Relaxed structures from a DFT study of an O vacancy holding one H in amorphous In-Ga oxide (In:Ga = 1:1)

They can include metastable forms and reference structures, such as a clean host or a free molecule. Learned potentials proposed many of the starting structures, and made any amorphous part.

A periodic cell (Ga36HIn36O107, charge +1), relaxed in r2SCAN:
180
Lattice="13.2648 0 0 0 13.2648 0 0 0 13.2648" pbc="T T T"
In 3.323 3.416 0.212
In 3.746 0.304 0.253
Ga 6.866 3.085 0.29
O 1.223 3.758 0.387
O 7.946 4.59 0.396
O 8.073 1.701 0.715
Ga 7.031 6.126 0.782
O 7.608 11.972 0.759
In 12.773 2.504 0.932
O 8.089 7.669 0.854
O 11.853 8.254 0.86
In 7.554 9.753 0.918
O 9.607 9.881 0.914
O 5.269 3.244 1.122
Ga 10.55 11.447 1.33
O 10.637 2.72 1.399
O 3.321 5.221 1.391
O 2.752 1.635 1.485
In 0.569 8.477 1.515
In 4.136 10.044 1.516
O 4.432 12.072 1.542
O 10.295 5.523 1.64
O 4.059 8.011 1.616
In 0.826 12.088 1.629
O 1.909 10.128 1.711
In 10.067 7.753 1.921
O 13.132 0.68 1.978
Ga 6.221 12.182 1.976
O 10.001 13.035 2.083
O 12.163 11.325 2.311
In 1.435 4.846 2.401
O 6.332 5.952 2.507
O 0.664 6.733 2.537
In 8.457 1.092 2.738
O 13.036 3.632 2.69
O 6.564 10.453 2.658
Ga 10.287 3.978 2.752
In 4.857 4.307 2.863
O 6.562 0.334 3.05
In 11.572 0.304 3.338
Ga 2.484 1.815 3.269
O 10.512 9.426 3.344
O 2.869 3.601 3.496
O 8.941 2.947 3.611
In 4.274 7.569 3.615
O 1.651 12.109 3.578
O 0.225 9.207 3.737
O 8.959 7.425 3.773
O 4.24 9.859 3.755
Ga 7.244 6.688 3.925
Ga 12.051 10.323 3.931
In 2.162 10.103 4.009
O 5.908 3.089 4.291
O 3.563 0.905 4.431
O 10.94 4.519 4.399
O 4.324 5.632 4.381
O 1.039 1.641 4.613
O 11.42 1.891 4.616
In 0.378 7.166 4.588
O 2.455 7.909 4.622
O 6.107 7.939 4.62
O 9.103 0.481 4.723
In 5.565 1.078 4.745
In 6.182 10.037 4.728
In 12.843 3.473 4.756
O 1.095 5.177 4.766
O 12.401 12.163 4.825
Ga 9.56 9.157 4.874
Ga 0.789 13.049 4.878
O 7.787 5.436 5.155
O 8.241 10.431 5.199
Ga 9.661 2.215 5.273
In 9.901 6.073 5.281
Ga 2.867 5.067 5.358
O 11.74 7.103 5.351
Ga 6.854 3.938 5.593
O 11.348 9.913 5.722
O 6.218 12.736 5.925
In 8.278 12.37 6.035
O 2.348 10.036 6.097
In 2.621 1.61 6.254
O 7.945 2.609 6.302
O 9.448 8.057 6.406
Ga 2.616 8.192 6.517
O 1.735 12.983 6.461
O 2.616 3.681 6.552
O 3.354 6.414 6.721
O 4.633 1.647 6.827
O 12.85 3.922 6.911
O 0.843 7.736 6.901
In 11.772 11.528 6.919
O 6.272 9.759 6.973
O 10.329 2.427 7.148
O 5.773 4.381 7.098
In 11.559 8.195 7.095
O 9.899 5.24 7.206
Ga 2.21 11.407 7.245
O 12.287 0.239 7.295
O 9.906 12.448 7.291
In 5.196 6.362 7.591
Ga 11.175 4.001 7.71
Ga 1.21 3.741 7.786
In 8.026 8.805 7.814
O 3.959 11.612 7.804
O 7.166 6.859 7.938
In 5.346 13.24 7.945
Ga 10.654 0.8 8.07
Ga 5.04 2.987 8.063
O 3.729 8.621 8.063
Ga 4.895 10.062 8.094
O 0.551 11.221 8.091
O 1.491 1.963 8.235
Ga 8.123 2.477 8.153
H 7.154 11.264 8.324
O 7.257 12.227 8.337
Ga 8.571 5.718 8.431
Ga 0.78 6.783 8.473
O 11.38 9.845 8.545
O 12.23 6.866 8.562
O 6.436 1.96 8.771
O 1.676 5.212 8.843
In 0.261 0.184 8.885
O 9.025 1.122 9.017
O 8.341 4.017 9.166
O 3.833 3.465 9.374
O 9.514 6.944 9.434
O 11.364 4.191 9.52
Ga 9.678 9.991 9.495
O 4.285 0.686 9.585
O 11.658 1.006 9.746
O 4.741 6.1 9.678
In 13.195 10.027 9.728
O 1.388 7.946 9.806
Ga 8.358 12.871 9.798
Ga 3.213 5.085 9.989
O 5.029 10.135 9.966
In 3.16 8.996 10.113
O 9.758 11.736 10.127
In 2.559 1.919 10.187
O 1.742 0.049 10.251
In 11.353 6.163 10.296
O 12.864 11.898 10.693
O 0.779 3.056 10.832
O 1.795 10.357 10.817
In 11.903 2.767 10.931
In 5.604 1.369 10.972
O 7.599 5.764 10.984
O 6.948 8.138 11
O 7.012 12.992 10.979
Ga 8.124 4.012 11.058
Ga 5.882 6.553 11.105
Ga 8.717 7.357 11.114
O 9.549 9.078 11.142
O 0.01 5.989 11.177
O 12.458 8.725 11.196
Ga 1.34 12.019 11.448
In 11.14 12.846 11.45
Ga 0.633 7.646 11.548
Ga 5.665 9.344 11.507
O 4.253 8.037 11.582
O 6.748 2.974 11.673
O 2.717 5.113 11.762
O 3.607 1.944 12.024
O 9.677 3.448 11.955
Ga 0.753 4.51 12.007
O 10.161 6.42 12.042
O 9.308 0.406 12.159
O 11.713 1.406 12.568
In 11.027 9.375 12.567
O 12.094 4.155 12.658
Ga 7.54 0.033 12.772
O 5.563 6.121 12.873
O 5.752 0.669 13.019
O 1.619 7.757 13.039
O 11.402 11.414 12.952
Ga 9.859 1.897 13.141
Ga 10.383 4.899 13.138
O 1.901 12.475 13.115
O 5.723 9.958 13.188
In 3.541 6.792 13.254

A periodic cell (Ga36HIn36O107, charge +1), relaxed in HSE06:
180
Lattice="13.2648 0 0 0 13.2648 0 0 0 13.2648" pbc="T T T"
In 3.307 3.387 0.241
In 3.749 0.292 0.262
Ga 6.848 3.068 0.3
O 1.219 3.749 0.37
O 7.898 4.584 0.368
O 8.075 1.7 0.737
Ga 7.013 6.121 0.776
O 7.595 11.973 0.768
In 12.782 2.502 0.927
O 8.068 7.666 0.896
O 11.832 8.257 0.869
In 7.547 9.751 0.926
O 9.594 9.871 0.921
O 5.253 3.233 1.134
Ga 10.549 11.431 1.343
O 10.657 2.699 1.407
O 3.31 5.214 1.362
O 2.749 1.605 1.486
In 0.556 8.462 1.513
In 4.123 10.028 1.507
O 4.442 12.045 1.524
O 10.275 5.507 1.61
O 4.054 8.002 1.608
In 0.832 12.073 1.628
O 1.903 10.106 1.711
O 13.122 0.659 1.947
In 10.05 7.757 1.919
Ga 6.217 12.171 1.991
O 10.003 12.997 2.141
O 12.184 11.291 2.282
In 1.446 4.853 2.398
O 6.343 5.906 2.503
O 0.669 6.732 2.544
O 13.087 3.607 2.685
Ga 10.263 3.969 2.733
O 6.582 10.451 2.669
In 8.457 1.065 2.755
In 4.854 4.292 2.869
O 6.563 0.313 3.076
In 11.593 0.32 3.325
Ga 2.485 1.814 3.267
O 10.51 9.434 3.352
O 2.871 3.593 3.452
O 8.946 2.923 3.608
In 4.258 7.56 3.601
O 1.658 12.091 3.565
O 0.229 9.202 3.741
O 4.244 9.84 3.74
O 8.979 7.406 3.771
Ga 7.265 6.659 3.898
Ga 12.06 10.323 3.92
In 2.167 10.091 4.001
O 5.907 3.089 4.311
O 10.952 4.544 4.35
O 4.289 5.631 4.348
O 3.57 0.924 4.437
O 1.043 1.626 4.596
O 11.415 1.9 4.594
In 0.38 7.167 4.589
O 2.457 7.912 4.629
O 6.109 7.902 4.559
O 9.078 0.479 4.747
In 12.833 3.482 4.734
In 6.196 9.967 4.702
In 5.563 1.085 4.758
O 1.102 5.188 4.761
O 12.407 12.171 4.799
Ga 9.574 9.17 4.883
Ga 0.806 13.037 4.863
O 7.805 5.429 5.146
O 8.228 10.421 5.215
Ga 9.659 2.195 5.277
In 9.923 6.072 5.277
Ga 2.863 5.104 5.377
O 11.754 7.105 5.374
Ga 6.871 3.937 5.596
O 11.362 9.921 5.723
In 8.274 12.359 6.049
O 6.256 12.832 5.998
O 2.343 10.052 6.081
In 2.608 1.619 6.246
O 7.973 2.641 6.324
O 9.457 8.068 6.405
O 1.74 12.987 6.447
O 2.605 3.691 6.533
Ga 2.616 8.21 6.521
O 3.405 6.446 6.714
O 4.595 1.649 6.852
O 12.851 3.918 6.888
O 0.859 7.729 6.905
O 6.23 9.691 6.934
In 11.771 11.529 6.912
O 10.358 2.406 7.132
O 5.777 4.371 7.098
In 11.554 8.204 7.101
O 9.911 5.227 7.195
Ga 2.215 11.416 7.238
O 12.281 0.216 7.31
O 9.905 12.437 7.288
In 5.222 6.335 7.604
Ga 11.181 3.978 7.693
Ga 1.208 3.75 7.771
In 8.011 8.812 7.789
O 3.967 11.626 7.794
O 7.18 6.852 7.925
In 5.343 13.257 7.965
Ga 10.648 0.789 8.069
Ga 5.027 2.986 8.064
O 3.675 8.673 8.076
Ga 4.885 10.068 8.076
O 0.562 11.238 8.099
O 1.487 1.975 8.228
Ga 8.103 2.484 8.171
Ga 8.582 5.705 8.419
O 7.232 12.192 8.398
Ga 0.783 6.809 8.488
O 11.386 9.859 8.545
H 7.123 11.245 8.526
O 12.237 6.909 8.581
O 6.422 1.966 8.768
O 1.674 5.227 8.822
In 0.258 0.201 8.884
O 9.014 1.116 8.996
O 8.344 4.019 9.183
O 3.82 3.48 9.367
O 9.523 6.922 9.421
O 11.385 4.172 9.502
Ga 9.682 10.001 9.49
O 4.292 0.693 9.61
O 11.654 1.008 9.743
O 4.742 6.105 9.676
In 13.191 10.068 9.741
O 1.401 7.945 9.829
Ga 8.353 12.885 9.812
O 5.051 10.127 9.949
Ga 3.202 5.1 9.979
In 3.157 9.023 10.115
O 9.746 11.743 10.135
In 2.567 1.933 10.187
O 1.716 0.09 10.262
In 11.351 6.132 10.269
O 12.865 11.921 10.717
O 0.788 3.073 10.815
O 1.808 10.398 10.782
In 11.934 2.761 10.921
In 5.598 1.365 10.998
O 7.593 5.772 10.979
O 6.953 8.14 11.007
O 7.026 13.025 11.007
Ga 8.113 4.025 11.089
Ga 5.883 6.563 11.102
Ga 8.724 7.355 11.084
O 9.571 9.066 11.124
O 13.25 6.002 11.188
O 12.499 8.795 11.233
Ga 1.347 12.041 11.445
Ga 0.625 7.653 11.548
Ga 5.663 9.342 11.502
In 11.133 12.855 11.459
O 4.24 8.058 11.575
O 6.75 2.958 11.68
O 2.697 5.14 11.741
O 3.598 1.944 12.035
O 9.673 3.468 11.972
Ga 0.765 4.52 11.994
O 10.17 6.415 12.008
O 9.317 0.42 12.183
O 11.718 1.42 12.553
O 12.103 4.147 12.642
In 11.02 9.378 12.57
Ga 7.547 0.047 12.798
O 5.55 6.15 12.864
O 11.349 11.413 12.945
O 5.744 0.671 13.034
O 1.605 7.748 13.045
Ga 9.864 1.92 13.14
Ga 10.42 4.915 13.113
O 1.913 12.456 13.12
In 3.529 6.792 13.244
O 5.729 9.942 13.189

A periodic cell (Ga36HIn36O107, charge +1), relaxed in r2SCAN:
180
Lattice="13.2648 0 0 0 13.2648 0 0 0 13.2648" pbc="T T T"
In 3.505 6.734 0.013
In 3.831 0.232 0.126
Ga 6.918 3.05 0.331
In 3.297 3.366 0.293
O 1.18 3.718 0.425
O 8.008 4.557 0.371
O 8.051 1.606 0.702
Ga 6.956 6.034 0.736
O 7.991 7.558 0.782
O 7.659 11.892 0.83
In 12.628 2.574 0.908
O 11.825 8.314 0.924
In 7.457 9.621 0.955
O 9.521 9.638 1.02
O 5.304 3.155 1.143
O 10.486 2.874 1.222
O 2.834 1.495 1.439
O 3.317 5.175 1.406
In 4.096 10.023 1.374
In 0.554 8.48 1.524
O 4.517 12.042 1.454
O 4.084 7.999 1.598
Ga 10.373 11.246 1.634
In 0.883 12.155 1.571
O 10.285 5.478 1.691
In 9.981 7.576 1.706
O 1.914 10.157 1.667
O 13.149 0.77 1.869
Ga 6.265 12.104 2.05
O 12.247 11.4 2.235
O 9.959 12.972 2.244
In 1.416 4.797 2.443
O 6.386 5.861 2.504
O 0.729 6.722 2.532
O 12.886 3.689 2.703
In 8.446 1.029 2.777
Ga 10.298 3.924 2.794
O 6.666 10.44 2.76
O 6.499 0.389 2.948
In 4.868 4.266 2.887
Ga 2.528 1.72 3.212
In 11.666 0.257 3.255
O 2.871 3.502 3.379
O 10.33 10.204 3.437
O 1.678 12.181 3.536
O 8.94 2.87 3.612
In 4.277 7.62 3.615
O 9.062 7.586 3.682
O 0.196 9.214 3.662
O 4.209 9.897 3.675
Ga 7.307 6.774 3.827
In 2.153 10.135 3.945
Ga 12.112 10.435 3.926
O 5.907 3.048 4.342
O 4.288 5.651 4.338
O 3.579 0.882 4.452
O 10.862 4.424 4.497
O 6.157 8.018 4.469
O 1.056 1.651 4.595
O 11.364 1.801 4.571
In 0.42 7.157 4.563
In 5.6 0.989 4.741
O 2.452 7.957 4.654
In 12.798 3.416 4.767
O 1.159 5.154 4.776
Ga 9.586 9.277 4.848
In 6.079 10.155 4.799
O 12.475 12.157 4.835
Ga 0.843 13.066 4.892
O 8.824 0.505 4.957
O 7.824 5.488 5.05
Ga 9.62 2.191 5.315
In 9.912 6.111 5.253
O 11.793 7.042 5.294
Ga 2.907 5.2 5.447
Ga 6.886 3.993 5.563
O 8.178 10.305 5.558
O 11.481 9.829 5.713
O 6.047 12.385 5.66
O 2.14 10.116 6.041
In 2.683 1.656 6.218
In 8.073 12.327 6.243
O 9.527 8.054 6.32
O 7.972 2.745 6.388
O 1.698 13.051 6.535
O 2.739 3.732 6.583
Ga 2.547 8.291 6.557
O 3.422 6.549 6.741
O 4.708 1.585 6.85
O 12.885 3.905 6.897
O 0.811 7.71 6.939
O 6.008 9.451 6.912
In 11.927 11.427 6.918
O 5.744 4.439 7.031
O 10.382 2.449 7.15
In 11.62 8.1 7.076
O 12.19 0.218 7.216
O 9.94 5.298 7.206
Ga 2.184 11.418 7.268
O 9.945 12.268 7.319
In 5.282 6.438 7.592
In 7.989 8.959 7.577
Ga 11.201 4.052 7.703
Ga 1.261 3.807 7.752
O 7.253 6.92 7.848
O 3.929 11.653 7.759
Ga 5.023 3.055 7.994
Ga 10.66 0.859 8.1
O 3.449 8.853 8.131
Ga 4.838 10.09 8.11
In 5.303 13.212 8.074
O 1.543 2.023 8.197
Ga 8.103 2.507 8.23
O 0.525 11.295 8.166
H 9.82 11.914 8.248
O 7.173 12.334 8.279
Ga 8.613 5.793 8.422
O 11.444 9.751 8.536
Ga 0.782 6.795 8.551
O 12.227 6.769 8.596
In 0.303 0.295 8.682
O 8.965 1.019 8.926
O 6.387 2.083 8.869
O 1.731 5.228 8.855
O 8.314 4.095 9.183
O 3.889 3.433 9.43
Ga 9.687 9.797 9.444
O 11.368 4.154 9.519
O 9.549 6.938 9.514
O 4.781 6.136 9.638
O 4.218 0.636 9.689
O 11.681 0.929 9.72
In 13.203 9.971 9.79
O 9.83 11.68 9.813
Ga 8.242 12.69 9.819
O 1.34 7.979 9.875
O 4.999 10.135 9.947
Ga 3.289 5.106 10.014
In 2.484 1.924 10.218
O 1.524 0.111 10.266
In 3.203 8.998 10.259
In 11.329 6.11 10.379
O 1.821 10.42 10.763
In 5.462 1.719 10.887
In 11.821 2.697 10.92
O 0.708 2.972 10.858
O 7.481 5.906 11.011
O 6.973 8.332 11.033
O 12.745 11.669 11.007
Ga 8.029 4.167 11.062
O 7.235 11.632 11.088
O 13.262 5.936 11.223
Ga 5.761 6.853 11.181
Ga 8.683 7.378 11.164
O 9.579 9.075 11.161
O 12.417 8.677 11.274
Ga 6.253 10.037 11.284
Ga 1.264 12.021 11.439
In 10.986 12.734 11.406
Ga 0.599 7.601 11.598
O 4.14 7.828 11.597
O 8.861 0.361 11.672
O 6.702 3.085 11.726
O 9.568 3.396 11.84
O 2.685 5.006 11.755
O 3.599 1.974 12.04
Ga 0.754 4.441 12.004
O 10.09 6.309 12.123
O 5.771 0.398 12.512
O 11.359 1.278 12.505
O 12.042 4.046 12.618
In 11.022 9.468 12.612
Ga 7.413 12.823 12.571
O 5.518 6.04 12.864
Ga 9.607 1.824 12.953
O 1.59 7.747 13.078
O 5.735 9.958 13.08
O 10.869 11.479 13.069
O 1.96 12.468 13.061
Ga 10.23 4.712 13.207

A periodic cell (Ga36HIn36O107, charge +1), relaxed in HSE06:
180
Lattice="13.2648 0 0 0 13.2648 0 0 0 13.2648" pbc="T T T"
In 3.489 6.747 0.006
In 3.808 0.223 0.122
Ga 6.91 3.047 0.36
In 3.294 3.337 0.365
O 1.2 3.737 0.407
O 7.945 4.56 0.434
O 8.096 1.635 0.718
Ga 6.928 6.045 0.763
O 7.633 11.889 0.789
O 7.976 7.561 0.852
O 11.798 8.298 0.932
In 12.715 2.611 0.98
In 7.448 9.623 0.963
O 9.508 9.636 1.01
O 5.3 3.134 1.18
O 10.599 2.695 1.397
O 3.329 5.18 1.39
In 4.089 10.012 1.381
O 4.513 12.025 1.419
O 2.823 1.469 1.455
In 0.537 8.474 1.525
O 10.283 5.44 1.626
O 4.052 7.996 1.605
Ga 10.386 11.229 1.616
In 0.884 12.136 1.573
In 9.965 7.579 1.729
O 1.904 10.144 1.661
O 13.143 0.746 1.843
Ga 6.257 12.11 2.017
O 12.249 11.384 2.211
O 9.94 12.918 2.295
In 1.494 4.848 2.493
O 6.368 5.865 2.535
O 0.73 6.737 2.55
O 13.066 3.669 2.744
O 6.664 10.458 2.745
In 8.448 1.006 2.793
Ga 10.21 3.909 2.773
O 6.499 0.393 2.918
In 4.903 4.253 2.921
In 11.66 0.278 3.217
Ga 2.531 1.726 3.228
O 2.923 3.494 3.351
O 10.361 10.133 3.417
O 1.678 12.163 3.529
O 8.894 2.863 3.638
In 4.292 7.62 3.611
O 9.079 7.539 3.688
O 0.212 9.223 3.669
O 4.214 9.893 3.659
Ga 7.311 6.764 3.849
In 2.166 10.129 3.94
Ga 12.124 10.442 3.913
O 4.288 5.655 4.333
O 5.912 3.018 4.379
O 10.887 4.47 4.397
O 3.587 0.889 4.464
O 11.344 1.811 4.533
O 6.168 8.033 4.451
O 1.069 1.64 4.591
In 0.44 7.169 4.575
In 5.601 0.947 4.721
O 2.478 7.963 4.661
In 12.775 3.412 4.755
O 1.208 5.191 4.79
In 6.09 10.166 4.779
O 12.469 12.176 4.802
Ga 9.609 9.28 4.857
Ga 0.847 13.059 4.877
O 8.782 0.506 4.972
O 7.833 5.474 5.063
In 9.94 6.105 5.25
Ga 9.608 2.162 5.324
O 11.818 7.041 5.314
Ga 2.935 5.222 5.478
Ga 6.903 3.971 5.579
O 8.193 10.294 5.55
O 6.075 12.333 5.568
O 11.494 9.846 5.712
O 2.175 10.128 6.029
In 2.687 1.641 6.225
O 9.546 8.049 6.312
In 8.057 12.311 6.25
O 7.998 2.761 6.432
O 1.701 13.047 6.519
O 2.752 3.72 6.573
Ga 2.569 8.304 6.553
O 3.467 6.563 6.753
O 4.697 1.545 6.888
O 12.895 3.909 6.869
O 0.838 7.722 6.932
O 6.021 9.477 6.918
In 11.926 11.434 6.909
O 5.744 4.409 7.044
O 10.444 2.435 7.096
In 11.629 8.119 7.065
O 12.19 0.193 7.23
O 9.954 5.268 7.191
Ga 2.186 11.423 7.262
O 9.938 12.259 7.298
In 5.304 6.393 7.617
In 7.988 8.942 7.555
Ga 1.27 3.803 7.729
Ga 11.217 4.026 7.693
O 7.263 6.894 7.826
O 3.93 11.662 7.77
Ga 5.001 3.035 8.004
Ga 10.662 0.869 8.086
O 3.427 8.877 8.136
Ga 4.83 10.087 8.11
O 1.533 2.024 8.197
O 0.527 11.299 8.156
H 9.814 11.924 8.228
In 5.269 13.218 8.159
Ga 8.065 2.507 8.268
O 7.149 12.386 8.274
Ga 8.619 5.76 8.394
Ga 0.798 6.817 8.536
O 11.45 9.754 8.526
O 12.244 6.792 8.574
In 0.288 0.3 8.697
O 1.723 5.235 8.829
O 8.969 1.026 8.872
O 6.36 2.097 8.913
O 8.317 4.093 9.219
O 3.855 3.438 9.42
Ga 9.681 9.812 9.413
O 11.374 4.136 9.515
O 9.544 6.91 9.48
O 4.793 6.116 9.645
O 11.682 0.962 9.698
O 4.207 0.658 9.751
In 13.175 10.017 9.801
O 9.813 11.679 9.78
Ga 8.23 12.705 9.824
O 1.335 7.965 9.889
O 4.962 10.126 9.948
Ga 3.276 5.118 9.997
In 2.474 1.937 10.234
O 1.523 0.13 10.263
In 11.333 6.108 10.308
In 3.17 9.016 10.261
O 1.787 10.435 10.763
In 5.448 1.743 10.935
In 11.843 2.687 10.928
O 0.704 2.985 10.863
O 6.957 8.324 11.002
O 12.72 11.738 10.969
Ga 8.023 4.182 11.106
O 7.488 5.917 11.054
Ga 8.673 7.393 11.1
O 9.583 9.068 11.122
O 7.182 11.58 11.052
Ga 5.747 6.86 11.19
O 13.207 5.937 11.263
O 12.438 8.736 11.297
Ga 6.215 10.01 11.284
Ga 1.238 12.043 11.434
In 10.918 12.736 11.4
O 8.764 0.31 11.549
Ga 0.577 7.602 11.597
O 4.11 7.827 11.575
O 2.661 5.053 11.722
O 6.706 3.088 11.754
O 9.572 3.478 11.934
Ga 0.792 4.46 11.992
O 3.583 1.999 12.065
O 10.137 6.381 12.065
O 5.75 0.393 12.52
O 11.284 1.274 12.456
Ga 7.377 12.778 12.51
In 10.989 9.438 12.608
O 12.04 4.01 12.664
O 5.505 6.086 12.878
O 10.855 11.455 13.043
Ga 9.687 1.951 13.104
Ga 10.342 4.844 13.119
O 1.561 7.733 13.084
O 5.729 9.913 13.088
O 1.938 12.471 13.058

A periodic cell (Ga36HIn36O107, charge +1), relaxed in r2SCAN:
180
Lattice="13.2648 0 0 0 13.2648 0 0 0 13.2648" pbc="T T T"
In 3.524 6.745 0.056
In 3.722 0.315 0.253
In 3.315 3.429 0.251
Ga 6.891 3.101 0.361
O 1.197 3.757 0.42
O 7.986 4.591 0.496
O 7.616 11.942 0.636
O 8.084 1.705 0.743
Ga 7.021 6.116 0.781
In 12.787 2.493 0.933
O 8.073 7.647 0.925
O 11.861 8.207 0.908
In 7.512 9.727 0.869
O 9.587 9.82 0.932
O 5.273 3.236 1.161
In 4.135 9.98 1.386
Ga 10.493 11.413 1.352
O 2.763 1.651 1.527
O 10.666 2.623 1.462
O 3.299 5.188 1.465
O 4.39 12.022 1.463
In 0.583 8.436 1.559
In 0.852 12.056 1.626
O 10.326 5.48 1.654
O 4.028 7.963 1.679
O 1.911 10.103 1.691
Ga 6.197 12.23 1.795
In 10.061 7.725 1.919
O 13.163 0.654 1.952
O 9.938 12.936 2.219
O 12.178 11.303 2.252
In 1.423 4.824 2.465
O 6.302 5.963 2.517
O 0.637 6.702 2.595
O 6.58 10.542 2.591
O 13.098 3.532 2.744
In 8.415 1.062 2.779
Ga 10.274 3.925 2.755
O 6.464 0.408 2.864
In 4.867 4.286 2.906
In 11.604 0.303 3.273
Ga 2.475 1.829 3.306
O 10.53 9.489 3.341
O 8.924 2.925 3.642
O 2.897 3.604 3.592
O 1.651 12.074 3.587
In 4.357 7.59 3.681
O 4.246 9.819 3.671
Ga 7.324 6.654 3.84
O 9.052 7.35 3.759
O 0.246 9.189 3.754
Ga 12.101 10.343 3.9
In 2.191 10.069 3.992
O 5.906 3.024 4.324
O 10.982 4.474 4.378
O 4.389 5.645 4.432
O 3.546 0.886 4.453
O 1.031 1.616 4.644
O 11.353 1.809 4.614
In 0.421 7.146 4.648
O 6.328 8.014 4.647
In 6.035 10.426 4.618
In 5.568 0.969 4.679
O 2.499 7.903 4.656
In 12.823 3.39 4.796
O 1.114 5.15 4.815
O 12.399 12.129 4.798
O 8.825 0.494 4.855
Ga 9.697 9.207 4.909
Ga 0.793 13.024 4.879
O 7.778 5.45 5.165
Ga 9.599 2.159 5.317
In 9.955 6.016 5.251
Ga 2.899 5.025 5.358
O 11.76 7.09 5.368
O 8.205 10.243 5.366
O 6.136 12.384 5.498
Ga 6.834 3.933 5.6
O 11.389 9.868 5.756
O 2.392 10.04 6.086
In 8.153 12.278 6.192
In 2.657 1.558 6.289
O 7.955 2.693 6.387
O 9.451 8.015 6.384
In 7.409 8.369 6.515
O 1.699 12.965 6.485
O 2.696 3.639 6.586
Ga 2.635 8.201 6.566
O 3.318 6.396 6.739
O 5.93 9.737 6.741
O 4.691 1.471 6.875
O 12.881 3.914 6.928
O 0.845 7.755 6.938
In 11.774 11.538 6.892
O 10.394 2.429 7.108
O 5.686 4.312 7.066
In 11.557 8.135 7.128
O 9.937 5.27 7.209
O 12.274 0.246 7.26
Ga 2.19 11.384 7.251
O 9.912 12.414 7.303
Ga 11.19 3.995 7.71
In 5.091 6.219 7.706
Ga 1.257 3.748 7.792
O 7.093 6.79 7.827
O 3.893 11.627 7.889
Ga 4.97 2.932 8.048
Ga 10.634 0.807 8.05
Ga 4.849 10.071 8.124
O 0.514 11.188 8.073
O 7.162 12.272 8.139
O 1.496 1.957 8.236
Ga 8.046 2.528 8.228
O 3.669 8.624 8.153
In 5.303 13.179 8.191
Ga 8.584 5.776 8.4
Ga 0.816 6.802 8.521
O 12.257 6.881 8.615
O 11.374 9.817 8.559
In 0.245 0.21 8.841
O 6.374 2.05 8.884
O 1.696 5.219 8.873
O 9.009 1.153 8.969
O 8.326 4.093 9.191
O 3.771 3.427 9.37
O 9.511 6.974 9.432
O 11.348 4.197 9.521
Ga 8.226 12.844 9.556
O 4.218 0.678 9.735
O 11.649 1.002 9.731
O 4.777 5.985 9.739
In 0.066 9.97 9.727
O 1.381 8.016 9.838
Ga 10.068 10.102 9.785
O 5.056 10.114 9.965
Ga 3.219 5.049 10.063
O 9.706 11.823 10.066
In 2.503 1.922 10.247
O 1.636 0.076 10.28
In 11.335 6.156 10.316
In 3.27 8.987 10.277
O 12.811 11.811 10.708
O 0.74 3.055 10.849
O 1.865 10.395 10.842
In 11.873 2.774 10.932
O 7.03 13.182 10.864
In 5.578 1.48 11.025
O 6.954 8.18 11.015
Ga 8.076 4.081 11.086
O 7.526 5.812 11.063
Ga 8.657 7.343 11.077
O 0.009 5.988 11.178
Ga 5.767 6.732 11.22
O 12.468 8.752 11.224
O 9.592 9.068 11.159
H 7.534 10.83 11.238
Ga 6.305 9.902 11.321
In 11.131 12.886 11.448
Ga 1.29 12.02 11.46
Ga 0.633 7.638 11.573
O 4.143 7.757 11.594
O 6.736 3.033 11.752
O 2.685 5.02 11.816
O 9.646 3.476 11.973
Ga 0.728 4.503 12.035
O 10.138 6.455 12.05
O 3.586 1.962 12.072
O 9.338 0.425 12.199
O 11.721 1.424 12.565
In 11.069 9.349 12.645
Ga 7.561 0.027 12.67
O 12.064 4.168 12.665
O 5.549 6.056 12.945
O 11.284 11.418 12.939
O 5.754 0.602 13.015
Ga 10.353 4.924 13.137
O 1.584 7.719 13.085
O 5.687 9.824 13.099
O 1.864 12.509 13.111
Ga 9.844 1.923 13.165
